Relaxed surfaces of InTi2Zn2 (P4/m)

Miller indices refer to the conventional cell with roughly a = 6.4 Å, c = 4.0 Å. A slab's termination, or an adsorbate's site, needn't be the most stable one. Unless it was free, the lattice is the bulk crystal's, which may come from another functional.

A (210) slab (16 In, 32 Ti and 32 Zn atoms), relaxed in r2SCAN+rVV10:
80
Lattice="3.9721 0 0 0 28.7835 0 0 0 26.2134" pbc="T T F"
In 1.986 18.687 7.35
Zn 1.986 13.169 7.439
Zn 1.986 27.464 7.451
Zn 1.986 1.379 7.57
Zn 1.986 15.876 7.611
In 0 8.638 8.578
In 0 23.033 8.575
Ti 0 0.024 8.744
Ti 0 11.503 8.785
Ti 0 14.421 8.773
Ti 0 25.889 8.808
Ti 0 2.88 8.878
Ti 0 17.331 8.898
Ti 0 20.173 8.908
Ti 0 5.789 9.008
Zn 1.986 4.341 10.113
Zn 1.986 1.46 10.243
Zn 1.986 7.171 10.266
Zn 1.986 10.032 10.283
In 1.986 12.949 10.272
Zn 1.986 15.863 10.258
Zn 1.986 18.769 10.271
Zn 1.986 21.565 10.251
Zn 1.986 24.441 10.283
In 1.986 27.352 10.279
Ti 0 5.685 11.633
Ti 0 8.595 11.575
Ti 0 11.479 11.646
Ti 0 20.079 11.63
Ti 0 23.012 11.578
Ti 0 0.077 11.683
In 0 2.9 11.717
Ti 0 14.467 11.673
In 0 17.285 11.741
Ti 0 25.884 11.675
Zn 1.986 10.025 13.003
Zn 1.986 24.436 12.998
Zn 1.986 1.372 13.118
In 1.986 7.19 13.114
Zn 1.986 13.024 13.085
Zn 1.986 15.76 13.128
In 1.986 21.594 13.1
Zn 1.986 27.411 13.097
Zn 1.986 4.348 13.216
Zn 1.986 18.759 13.21
Ti 0 2.899 14.539
In 0 11.498 14.472
Ti 0 14.317 14.54
In 0 25.883 14.498
Ti 0 28.706 14.532
Ti 0 5.772 14.637
Ti 0 8.704 14.583
Ti 0 17.305 14.567
Ti 0 20.188 14.639
Ti 0 23.098 14.581
In 1.986 1.432 15.936
Zn 1.986 4.342 15.931
Zn 1.986 10.015 15.942
In 1.986 15.834 15.941
Zn 1.986 18.751 15.93
Zn 1.986 21.612 15.948
Zn 1.986 7.219 15.963
Zn 1.986 12.92 15.954
Zn 1.986 27.324 15.972
Zn 1.986 24.442 16.101
Ti 0 22.994 17.206
Ti 0 8.61 17.305
Ti 0 11.453 17.315
Ti 0 25.904 17.336
Ti 0 2.894 17.407
Ti 0 14.362 17.44
Ti 0 17.28 17.428
Ti 0 28.76 17.471
In 0 5.751 17.639
In 0 20.145 17.635
Zn 1.986 12.907 18.602
Zn 1.986 27.405 18.644
Zn 1.986 1.318 18.764
Zn 1.986 15.615 18.774
In 1.986 10.097 18.863

A (121) slab (20 In, 40 Ti and 40 Zn atoms), relaxed in r2SCAN+rVV10 with the first 38 atoms held:
100
Lattice="9.9311 0 0 -4.766 14.2172 0 0 0 26.733" pbc="T T F"
In 1.788 5.593 11.503
In 6.754 5.593 11.503
In -0.595 12.702 11.503
In 4.371 12.702 11.503
Ti 3.389 3.263 12.007
Zn 8.446 3.31 12.011
Zn 1.097 10.419 12.011
Ti 5.972 10.371 12.007
Zn 5.074 1.079 12.391
Zn -2.274 8.187 12.391
Ti 0.133 1.024 12.474
Ti 2.716 8.132 12.474
Zn 4.262 5.796 12.947
Ti -0.728 5.851 12.864
Zn -3.086 12.904 12.947
Ti 1.855 12.959 12.864
Zn 0.891 3.564 13.326
Ti 5.947 3.612 13.331
Ti -1.401 10.72 13.331
Zn 3.473 10.673 13.326
In 2.583 1.281 13.834
In 7.548 1.281 13.834
In 0.2 8.39 13.834
In 5.165 8.39 13.834
Ti 1.8 6.059 14.337
Zn 6.857 6.107 14.342
Zn -0.492 13.215 14.342
Ti 4.383 13.168 14.337
Zn 3.485 3.875 14.722
Zn 6.068 10.984 14.722
Ti 8.476 3.82 14.805
Ti 1.127 10.929 14.805
Ti 5.032 1.539 15.195
Ti -2.317 8.647 15.195
Zn 0.091 1.484 15.278
Zn 2.673 8.592 15.278
Zn -0.698 6.361 15.657
Zn 1.885 13.469 15.657
Zn 4.423 4.619 7.558
Zn -2.926 11.728 7.558
Ti 5.917 2.353 8.008
Ti -1.431 9.462 8.008
Ti 5.018 7.069 8.342
Ti -2.331 14.178 8.342
Zn 7.516 0.206 8.444
Zn 0.167 7.314 8.444
Zn 6.747 4.941 8.669
Ti 1.934 5.166 8.706
Zn -0.601 12.049 8.669
Ti 4.516 12.275 8.706
In 8.607 2.937 8.873
In 1.258 10.045 8.873
In 3.273 2.639 9.003
In 5.855 9.748 9.003
Ti 5.001 0.431 9.627
Ti -2.347 7.54 9.627
Zn 0.094 0.505 9.672
Zn 2.677 7.614 9.672
Zn -0.647 5.351 10.014
Zn 1.935 12.459 10.014
Ti 4.279 5.305 10.174
Ti -3.069 12.414 10.174
Ti 0.904 3.033 10.597
Zn 5.829 2.964 10.623
Zn -1.519 10.073 10.623
Ti 3.486 10.142 10.597
Zn 2.477 0.75 10.991
Ti 7.548 0.87 10.982
Zn 5.06 7.859 10.991
Ti 0.199 7.978 10.982
Ti 4.361 6.426 15.703
Ti -2.988 13.535 15.703
In 5.98 4.101 16.116
In -1.369 11.209 16.116
In 0.999 4.079 16.311
In 3.582 11.188 16.311
Ti 7.54 1.712 16.62
Ti 0.192 8.82 16.62
Zn 2.638 1.865 16.842
Zn 5.221 8.973 16.842
Zn 1.889 6.681 17.037
Zn 4.472 13.789 17.037
Ti 6.82 6.69 17.078
Ti -0.529 13.798 17.078
Ti 3.571 4.478 17.478
Ti -3.778 11.586 17.478
Zn 8.397 4.382 17.584
Zn 1.049 11.49 17.584
Ti -0.113 2.034 17.948
Ti 2.469 9.142 17.948
Zn 4.982 2.186 17.999
Zn -2.367 9.295 17.999
In -0.641 6.869 18.498
In 1.942 13.978 18.498
In 4.278 7.065 18.652
In -3.071 14.173 18.652
Ti 5.93 4.767 18.863
Ti -1.419 11.876 18.863
Zn 7.307 2.506 19.137
Zn -0.041 9.615 19.137

A (101) slab (16 In, 32 Ti and 32 Zn atoms), relaxed in r2SCAN+rVV10 with the first 28 atoms held:
80
Lattice="9.9311 0 0 1.5887 9.8032 0 0 0 28.1739" pbc="T T F"
In 0.994 0.846 12.049
In 5.959 0.846 12.049
In 1.788 5.747 12.049
In 6.754 5.747 12.049
Zn 4.262 4.437 12.688
Ti 9.203 4.533 12.715
Zn 10.022 9.339 12.688
Ti 5.032 9.435 12.715
Ti 1.8 3.196 13.369
Zn 6.857 3.206 13.415
Zn 2.686 8.108 13.415
Ti 7.56 8.098 13.369
Ti 4.358 2.045 14.11
Zn 9.233 2.035 14.064
Zn 5.062 6.936 14.064
Ti 10.118 6.946 14.11
Ti 6.887 0.708 14.764
Zn 1.897 0.804 14.791
Ti 2.716 5.609 14.764
Zn 7.657 5.706 14.791
In 5.165 4.395 15.43
In 10.131 4.395 15.43
In 5.959 9.297 15.43
In 10.925 9.297 15.43
Zn 2.673 3.085 16.068
Ti 7.614 3.181 16.095
Zn 8.433 7.987 16.068
Ti 3.443 8.083 16.095
Ti 7.689 4.647 7.552
Ti 3.518 9.549 7.552
Zn 5.171 3.515 8.212
Ti 9.948 3.49 8.175
Ti 5.777 8.392 8.175
Zn 10.931 8.416 8.212
In 7.524 1.94 8.279
In 3.353 6.842 8.279
In 2.603 2.301 8.486
In 8.363 7.203 8.486
Zn 10.002 0.93 9.26
Zn 5.831 5.831 9.26
Ti 4.987 0.972 9.366
Ti 10.747 5.874 9.366
Ti 3.394 4.555 10.015
Ti 9.154 9.457 10.015
Zn 8.443 4.596 10.091
Zn 4.272 9.498 10.091
Zn 0.942 3.38 10.688
Ti 5.985 3.385 10.732
Ti 1.814 8.287 10.732
Zn 6.702 8.282 10.688
Ti 8.474 2.061 11.325
Ti 4.303 6.962 11.325
Zn 3.474 2.156 11.385
Zn 9.234 7.057 11.385
Ti 10.108 1.842 16.744
Ti 5.937 6.744 16.744
Zn 5.243 1.838 16.768
Zn 11.003 6.739 16.768
Zn 7.665 0.661 17.39
Zn 3.494 5.562 17.39
Ti 2.751 0.714 17.45
Ti 8.511 5.616 17.45
Ti 1.173 4.237 18.102
Ti 6.933 9.139 18.102
Zn 6.09 4.36 18.198
Zn 1.918 9.262 18.198
In 3.67 3.054 18.897
In 9.429 7.956 18.897
In 8.536 3.203 19.044
In 4.364 8.104 19.044
Zn 1.108 1.773 19.335
Ti 6.165 1.751 19.34
Ti 1.994 6.652 19.34
Zn 6.868 6.675 19.335
Zn 3.81 0.608 19.976
Ti 8.497 0.619 20.002
Ti 4.325 5.52 20.002
Zn 9.57 5.51 19.976
Zn 1.896 4.376 20.676
Zn 7.655 9.278 20.676

A (100) slab (8 In, 16 Ti and 16 Zn atoms), relaxed in r2SCAN+rVV10 with the first 16 atoms held:
40
Lattice="3.9721 0 0 0 12.8724 0 0 0 26.8378" pbc="T T F"
Ti 0 5.169 11.129
Ti 0 11.605 11.129
In 1.986 3.218 11.835
In 1.986 9.654 11.835
Ti 0 1.267 12.542
Ti 0 7.704 12.542
Zn 1.986 5.819 13.052
Zn 1.986 12.255 13.052
Ti 0 3.924 13.786
Ti 0 10.36 13.786
Zn 1.986 2.002 14.436
Zn 1.986 8.438 14.436
In 0 0 15.054
In 0 6.436 15.054
Zn 1.986 4.434 15.671
Zn 1.986 10.87 15.671
Ti 0 3.652 7.655
Ti 0 10.089 7.655
Zn 1.986 1.937 8.205
Zn 1.986 8.373 8.205
In 0 6.419 8.293
In 0 12.856 8.293
Zn 1.986 4.491 9.315
Zn 1.986 10.928 9.315
Ti 0 2.423 9.935
Ti 0 8.859 9.935
Zn 1.986 0.542 10.577
Zn 1.986 6.978 10.577
Ti 0 2.512 16.331
Ti 0 8.949 16.331
Zn 1.986 0.671 16.947
Zn 1.986 7.107 16.947
Ti 0 5.218 17.599
Ti 0 11.654 17.599
In 1.986 3.286 18.393
In 1.986 9.723 18.393
Ti 0 1.246 18.817
Ti 0 7.682 18.817
Zn 1.986 5.872 19.332
Zn 1.986 12.308 19.332

A (110) slab (8 In, 16 Ti and 16 Zn atoms, net moment 2.4 μB), relaxed in r2SCAN+rVV10 with the first 20 atoms held:
40
Lattice="3.9721 0 0 0 9.1021 0 0 0 32.0242" pbc="T T F"
In 0 0 11.901
In 1.986 4.551 11.901
Ti 0 6.43 12.781
Zn 1.986 1.852 12.88
Ti 0 3.671 13.78
Zn 1.986 8.123 13.753
Ti 0 0.88 14.573
Zn 1.986 5.53 14.6
Zn 1.986 2.699 15.473
Ti 0 7.223 15.572
In 1.986 0 16.452
In 0 4.551 16.452
Ti 0 1.879 17.332
Zn 1.986 6.403 17.431
Zn 1.986 3.572 18.304
Ti 0 8.222 18.331
Ti 0 5.431 19.125
Zn 1.986 0.979 19.151
Zn 1.986 7.25 20.024
Ti 0 2.672 20.123
In 1.986 0.02 7.307
In 0 4.665 7.284
Ti 0 1.927 8.29
Zn 1.986 6.481 8.429
Zn 1.986 3.635 9.236
Ti 0 8.211 9.167
Zn 1.986 0.974 10.041
Ti 0 5.454 10.062
Ti 0 2.652 10.965
Zn 1.986 7.278 10.955
In 1.986 4.535 20.994
In 0 9.096 21.007
Ti 0 6.452 21.886
Zn 1.986 1.835 21.952
Ti 0 3.711 22.948
Zn 1.986 8.207 22.981
Zn 1.986 5.419 23.629
Ti 0 0.904 23.69
Ti 0 7.055 24.389
Zn 1.986 2.789 24.456

A (112) slab (12 In, 24 Ti and 24 Zn atoms, net moment 0.3 μB), relaxed in r2SCAN+rVV10 with the first 24 atoms held:
60
Lattice="9.1021 0 0 0 9.9311 0 0 0 25.2695" pbc="T T F"
Ti 6.43 3.984 10.639
Zn 6.403 9.04 10.599
In 0 3.177 10.991
In 0 8.143 10.991
Ti 2.672 2.371 11.343
Zn 2.699 7.245 11.382
Ti 5.431 1.455 11.742
Zn 5.53 6.446 11.731
Ti 8.222 0.728 12.059
Zn 8.123 5.669 12.07
Zn 1.852 4.869 12.419
Ti 1.879 9.744 12.459
In 4.551 3.972 12.811
In 4.551 8.937 12.811
Zn 7.25 3.074 13.202
Ti 7.223 8.131 13.163
Zn 0.979 2.274 13.551
Ti 0.88 7.215 13.562
Zn 3.572 1.498 13.89
Ti 3.671 6.488 13.88
Zn 6.403 0.698 14.239
Ti 6.43 5.573 14.279
In 0 4.766 14.631
In 0 9.732 14.631
In 0.053 6.572 7.28
In 8.966 1.678 7.464
Ti 2.561 0.592 7.829
Zn 2.635 5.644 7.919
Ti 5.543 9.869 8.161
Zn 5.54 4.877 8.278
Zn 8.132 4.178 8.432
Ti 8.316 9.057 8.473
Zn 1.811 3.259 8.767
In 4.498 2.423 8.928
In 4.576 7.4 8.934
Ti 1.835 8.132 8.894
Ti 7.269 6.552 9.485
Zn 7.209 1.525 9.57
Zn 0.981 0.656 9.963
Ti 0.88 5.653 9.955
Ti 3.683 4.91 10.229
Zn 3.613 9.82 10.262
Ti 2.695 3.976 14.985
Zn 2.714 8.873 14.958
Zn 5.457 8.093 15.316
Ti 5.394 2.922 15.467
Ti 8.267 2.268 15.692
Zn 8.132 7.235 15.813
Ti 1.951 1.32 16.085
Zn 1.734 6.411 16.1
Ti 7.157 9.777 16.628
In 4.632 5.448 16.726
Zn 7.332 4.662 16.755
Zn 0.89 3.713 17.131
Ti 0.884 8.829 17.129
Ti 3.527 7.942 17.252
In 4.5 0.572 17.444
Zn 3.449 3.069 17.372
Zn 6.73 2.307 17.759
Ti 6.338 7.516 17.789

A (110) slab (16 In, 32 Ti and 32 Zn atoms, net moment 3.6 μB), relaxed in r2SCAN+rVV10:
80
Lattice="7.9441 0 0 0 9.1021 0 0 0 32.9043" pbc="T T F"
In 0.023 4.587 7.337
In 2.011 0.009 7.37
Ti 7.921 1.86 8.342
Ti 3.988 1.91 8.38
Zn 2.067 6.479 8.393
Zn 5.868 6.309 8.474
Zn 1.991 3.61 9.239
Ti 7.895 8.217 9.161
Ti 4.022 8.252 9.2
Zn 5.951 3.62 9.25
Zn 1.978 0.943 10.047
Zn 5.965 0.935 9.964
Ti 3.943 5.382 10.035
Ti 0.025 5.464 10.052
Zn 1.995 7.277 10.933
Ti 0.011 2.642 10.987
Ti 3.96 2.64 10.972
Zn 5.951 7.269 10.977
In 3.976 0.003 11.902
In 1.983 4.529 11.929
In 5.958 4.539 11.912
In 7.941 9.095 11.884
Ti 0.006 6.43 12.8
Ti 3.964 6.426 12.782
Zn 1.978 1.836 12.861
Zn 5.964 1.848 12.876
Ti 3.974 3.657 13.789
Ti 7.939 3.661 13.786
Zn 1.986 8.121 13.752
Zn 5.956 8.114 13.756
Ti 3.973 0.875 14.576
Ti 7.941 0.87 14.57
Zn 1.988 5.524 14.603
Zn 5.954 5.531 14.596
Zn 1.985 2.691 15.463
Zn 5.957 2.69 15.469
Ti 0.002 7.22 15.577
Ti 3.967 7.223 15.575
In 1.985 0.002 16.451
In 3.971 4.551 16.452
In 7.943 4.551 16.453
In 5.957 9.1 16.453
Ti 3.974 1.882 17.328
Ti 7.939 1.88 17.329
Zn 1.985 6.412 17.435
Zn 5.957 6.411 17.441
Zn 1.982 3.571 18.308
Zn 5.96 3.579 18.301
Ti 0.001 8.227 18.328
Ti 3.969 8.232 18.334
Zn 1.984 0.988 19.148
Ti 0.002 5.445 19.116
Ti 3.967 5.442 19.118
Zn 5.958 0.981 19.152
Zn 1.992 7.254 20.028
Zn 5.95 7.266 20.043
Ti 3.978 2.672 20.105
Ti 7.936 2.676 20.122
In 3.969 0.007 21.02
In 1.986 4.563 20.992
In 5.955 4.573 20.976
In 0.003 9.099 21.002
Zn 1.979 1.834 21.927
Ti 3.983 6.46 21.917
Ti 7.932 6.462 21.932
Zn 5.967 1.825 21.971
Ti 3.997 3.638 22.852
Ti 7.915 3.72 22.869
Zn 1.993 8.167 22.941
Zn 5.95 8.159 22.857
Ti 0.05 0.85 23.704
Ti 3.923 0.885 23.743
Zn 1.978 5.482 23.654
Zn 5.963 5.492 23.666
Zn 1.896 2.793 24.43
Zn 6.039 2.623 24.512
Ti 0.016 7.192 24.525
Ti 3.949 7.242 24.562
In 5.983 9.093 25.535
In 3.995 4.515 25.568

A (100) slab (8 In, 16 Ti and 16 Zn atoms), relaxed in r2SCAN+rVV10:
40
Lattice="3.9721 0 0 0 12.8724 0 0 0 27.5724" pbc="T T F"
In 0 12.855 7.265
Zn 1.986 4.601 8.094
Zn 1.986 10.926 8.128
Ti 0 2.505 8.631
Ti 0 8.862 8.691
Zn 1.986 0.572 9.393
Zn 1.986 6.984 9.409
Ti 0 5.223 9.814
Ti 0 11.575 9.898
In 1.986 3.214 10.589
In 1.986 9.611 10.614
Ti 0 1.246 11.223
Ti 0 7.68 11.265
Zn 1.986 5.791 11.797
Zn 1.986 12.237 11.795
Ti 0 3.92 12.531
Ti 0 10.357 12.543
Zn 1.986 2.004 13.156
Zn 1.986 8.423 13.184
In 0 0.018 13.772
In 0 6.419 13.801
Zn 1.986 4.432 14.416
Zn 1.986 10.886 14.388
Ti 0 2.516 15.042
Ti 0 8.952 15.03
Zn 1.986 0.645 15.775
Zn 1.986 7.071 15.778
Ti 0 5.19 16.349
Ti 0 11.628 16.308
In 1.986 3.223 16.983
In 1.986 9.698 16.959
Ti 0 7.734 17.675
Ti 0 1.213 17.758
Zn 1.986 5.864 18.179
Zn 1.986 12.324 18.164
Ti 0 3.931 18.941
Ti 0 10.446 18.882
Zn 1.986 8.383 19.445
Zn 1.986 1.835 19.478
In 0 6.454 20.307

A (112) slab (12 In, 24 Ti and 24 Zn atoms, net moment 4.5 μB), relaxed in r2SCAN+rVV10 with the first 24 atoms held:
60
Lattice="9.1021 0 0 0 9.9311 0 0 0 26.0132" pbc="T T F"
In 0 1.589 10.991
In 0 6.554 10.991
Ti 2.672 0.782 11.343
Zn 2.699 5.657 11.382
Zn 5.53 4.857 11.731
Ti 5.431 9.798 11.742
Zn 8.123 4.08 12.07
Ti 8.222 9.07 12.059
Zn 1.852 3.281 12.419
Ti 1.879 8.155 12.459
In 4.551 2.383 12.811
In 4.551 7.349 12.811
Zn 7.25 1.486 13.202
Ti 7.223 6.542 13.163
Zn 0.979 0.686 13.551
Ti 0.88 5.627 13.562
Ti 3.671 4.899 13.88
Zn 3.572 9.84 13.89
Zn 6.403 9.04 14.239
Ti 6.43 3.984 14.279
In 0 3.177 14.631
In 0 8.143 14.631
Ti 2.672 2.371 14.983
Zn 2.699 7.245 15.023
In 8.974 0.02 7.454
Ti 2.564 8.928 7.835
Ti 5.48 8.217 8.192
Zn 5.723 3.207 8.273
Zn 8.321 2.658 8.401
Ti 8.306 7.411 8.468
Zn 1.756 1.739 8.745
In 4.488 0.838 8.908
In 4.566 5.668 8.875
Ti 1.876 6.53 8.893
Ti 7.281 4.936 9.547
Zn 7.205 9.785 9.571
Ti 0.906 4.093 9.974
Zn 0.97 8.98 9.955
Ti 3.653 3.3 10.228
Zn 3.608 8.212 10.266
Zn 6.385 7.393 10.591
Ti 6.411 2.35 10.661
Zn 5.491 6.454 15.321
Ti 5.419 1.467 15.374
Ti 8.247 0.736 15.724
Zn 8.157 5.621 15.758
Zn 1.837 4.814 16.107
Ti 1.835 9.699 16.128
In 4.577 8.909 16.579
Ti 7.229 8.117 16.696
Zn 7.308 3.155 16.778
In 4.558 3.866 16.761
Zn 0.975 2.193 17.12
Ti 0.776 7.129 17.199
Zn 3.521 1.378 17.374
Ti 3.673 6.424 17.415
Zn 6.485 0.763 17.693
Ti 6.478 5.782 17.773
In 8.989 9.654 18.358
Zn 2.506 8.636 18.517

A (112) slab (12 In, 24 Ti and 24 Zn atoms), relaxed in r2SCAN+rVV10:
60
Lattice="9.1021 0 0 0 9.9311 0 0 0 25.3041" pbc="T T F"
Ti 8.137 8.916 7.495
Zn 8.301 3.956 7.563
Zn 1.824 3.41 7.759
Ti 1.776 7.991 7.833
In 4.673 7.62 7.922
In 4.617 2.412 7.986
Zn 7.34 1.486 8.519
Ti 7.235 6.477 8.467
Zn 0.898 0.65 8.726
Ti 0.843 5.62 8.893
Ti 3.743 5.004 9.049
Zn 3.47 9.906 9.018
Zn 6.416 9.031 9.542
Ti 6.432 3.944 9.581
In 9.09 8.095 9.995
In 0.042 3.137 10.12
Ti 2.736 2.341 10.185
Zn 2.691 7.219 10.282
Ti 5.424 1.469 10.633
Zn 5.523 6.448 10.612
Ti 8.185 0.683 11.028
Zn 8.125 5.65 11.016
Zn 1.89 4.871 11.343
Ti 1.867 9.757 11.35
In 4.518 3.996 11.713
In 4.536 8.948 11.693
Ti 7.213 8.113 12.137
Zn 7.23 3.069 12.159
Zn 1.019 2.237 12.534
Ti 0.9 7.192 12.52
Zn 3.532 1.534 12.771
Ti 3.65 6.511 12.784
Zn 6.423 0.703 13.145
Ti 6.44 5.59 13.167
In 0.015 4.755 13.61
In 0.033 9.707 13.591
Ti 2.684 3.946 13.954
Zn 2.661 8.832 13.961
Ti 5.468 3.089 14.276
Zn 5.528 8.053 14.288
Ti 8.229 2.302 14.671
Zn 8.13 7.255 14.692
Zn 1.86 6.484 15.022
Ti 1.815 1.43 15.119
In 4.509 0.635 15.185
In 4.563 5.608 15.309
Ti 7.221 9.759 15.723
Zn 7.237 4.672 15.762
Zn 1.081 3.797 16.285
Ti 0.808 8.699 16.254
Ti 3.708 8.083 16.411
Zn 3.653 3.122 16.578
Zn 6.313 2.286 16.785
Ti 6.418 7.226 16.837
In 9.036 1.36 17.318
In 8.98 6.084 17.382
Zn 2.727 0.362 17.545
Ti 2.775 5.712 17.471
Zn 5.352 9.747 17.741
Ti 5.516 4.787 17.809

A (210) slab (16 In, 32 Ti and 32 Zn atoms), relaxed in r2SCAN+rVV10 with the first 40 atoms held:
80
Lattice="3.9721 0 0 0 28.7835 0 0 0 24.9144" pbc="T T F"
Zn 1.986 7.188 10.228
Zn 1.986 21.58 10.228
In 1.986 4.318 10.304
Zn 1.986 10.15 10.296
Zn 1.986 12.877 10.312
In 1.986 18.709 10.304
Zn 1.986 24.541 10.296
Zn 1.986 27.269 10.312
Zn 1.986 1.447 10.379
Zn 1.986 15.839 10.379
Ti 0 5.821 11.733
In 0 8.635 11.743
Ti 0 14.382 11.678
Ti 0 20.213 11.733
In 0 23.027 11.743
Ti 0 28.773 11.678
Ti 0 2.888 11.808
Ti 0 11.449 11.753
Ti 0 17.28 11.808
Ti 0 25.84 11.753
Zn 1.986 1.431 13.107
Zn 1.986 15.823 13.107
Zn 1.986 4.393 13.174
Zn 1.986 7.12 13.19
In 1.986 12.953 13.182
Zn 1.986 18.785 13.174
Zn 1.986 21.512 13.19
In 1.986 27.344 13.182
Zn 1.986 10.082 13.258
Zn 1.986 24.474 13.258
Ti 0 0.065 14.611
In 0 2.878 14.621
Ti 0 5.692 14.631
Ti 0 8.625 14.557
Ti 0 14.457 14.611
In 0 17.27 14.621
Ti 0 20.084 14.631
Ti 0 23.017 14.557
Ti 0 11.524 14.686
Ti 0 25.915 14.686
In 1.986 10.013 7.385
In 1.986 24.404 7.385
Zn 1.986 4.338 7.465
Zn 1.986 18.73 7.465
Zn 1.986 1.71 7.552
Zn 1.986 7.156 7.564
Zn 1.986 12.778 7.583
Zn 1.986 16.102 7.552
Zn 1.986 21.548 7.564
Zn 1.986 27.17 7.583
In 0 0.021 8.482
In 0 14.412 8.482
Ti 0 5.75 8.77
Ti 0 20.141 8.77
Ti 0 2.863 8.921
Ti 0 8.615 8.901
Ti 0 11.527 8.947
Ti 0 17.255 8.921
Ti 0 23.007 8.901
Ti 0 25.919 8.947
Zn 1.986 10.122 15.908
Zn 1.986 24.514 15.908
Zn 1.986 13.004 16.036
Zn 1.986 27.396 16.036
Zn 1.986 1.371 16.108
Zn 1.986 15.763 16.108
Zn 1.986 4.207 16.158
In 1.986 7.16 16.161
Zn 1.986 18.598 16.158
In 1.986 21.552 16.161
Ti 0 0.044 17.334
Ti 0 8.788 17.26
Ti 0 14.435 17.334
Ti 0 23.179 17.26
Ti 0 2.729 17.399
Ti 0 5.538 17.397
Ti 0 17.12 17.399
Ti 0 19.929 17.397
In 0 11.584 17.671
In 0 25.975 17.671

A (101) slab (16 In, 32 Ti and 32 Zn atoms), relaxed in r2SCAN+rVV10:
80
Lattice="9.9311 0 0 1.5887 9.8032 0 0 0 27.5726" pbc="T T F"
Zn 7.89 1.117 7.493
Zn 3.719 6.018 7.493
Ti 3.505 1.087 7.56
Ti 9.265 5.988 7.56
Ti 1.548 4.782 8.286
Zn 6.711 4.89 8.261
Ti 7.308 9.684 8.286
Zn 2.54 9.792 8.261
In 9.088 3.35 8.379
In 4.917 8.251 8.379
In 4.149 3.564 8.556
In 9.909 8.465 8.556
Zn 1.682 2.248 9.349
Zn 7.442 7.15 9.349
Ti 6.539 2.33 9.41
Ti 2.368 7.232 9.41
Ti 9.149 0.993 10.044
Ti 4.978 5.894 10.044
Zn 4.226 1.077 10.159
Zn 9.986 5.978 10.159
Zn 2.548 4.721 10.767
Ti 7.579 4.735 10.787
Ti 3.408 9.637 10.787
Zn 8.308 9.623 10.767
Ti 10.061 3.415 11.347
Ti 5.89 8.317 11.347
Zn 5.052 3.513 11.439
Zn 10.811 8.414 11.439
In 7.563 2.204 12.102
In 3.392 7.105 12.102
In 2.547 2.194 12.157
In 8.306 7.096 12.157
Zn 10.013 0.881 12.713
Ti 5.032 0.991 12.747
Zn 5.842 5.783 12.713
Ti 10.791 5.892 12.747
Ti 3.403 4.554 13.438
Ti 9.163 9.456 13.438
Zn 8.476 4.53 13.469
Zn 4.305 9.431 13.469
Zn 0.86 3.415 14.104
Ti 5.933 3.391 14.134
Ti 1.762 8.292 14.134
Zn 6.62 8.317 14.104
Ti 8.476 2.053 14.826
Ti 4.305 6.954 14.826
Zn 3.495 2.162 14.859
Zn 9.254 7.064 14.859
In 1.03 0.849 15.415
In 6.79 5.751 15.415
In 5.945 0.84 15.471
In 1.773 5.741 15.471
Zn 4.285 4.432 16.134
Zn 10.045 9.334 16.134
Ti 9.206 4.53 16.226
Ti 5.035 9.432 16.226
Ti 1.757 3.21 16.786
Zn 6.788 3.224 16.805
Zn 2.617 8.125 16.805
Ti 7.517 8.111 16.786
Zn 9.281 1.967 17.413
Zn 5.11 6.869 17.413
Ti 4.358 2.051 17.528
Ti 10.118 6.952 17.528
Ti 6.969 0.713 18.163
Zn 1.894 0.795 18.224
Ti 2.797 5.615 18.163
Zn 7.654 5.697 18.224
In 5.188 4.381 19.017
In 10.947 9.283 19.017
In 10.179 4.595 19.194
In 6.008 9.497 19.194
Zn 2.625 3.055 19.311
Ti 7.788 3.163 19.287
Zn 8.385 7.957 19.311
Ti 3.617 8.064 19.287
Ti 10.003 1.957 20.013
Ti 5.832 6.858 20.013
Zn 5.617 1.927 20.08
Zn 1.446 6.828 20.08
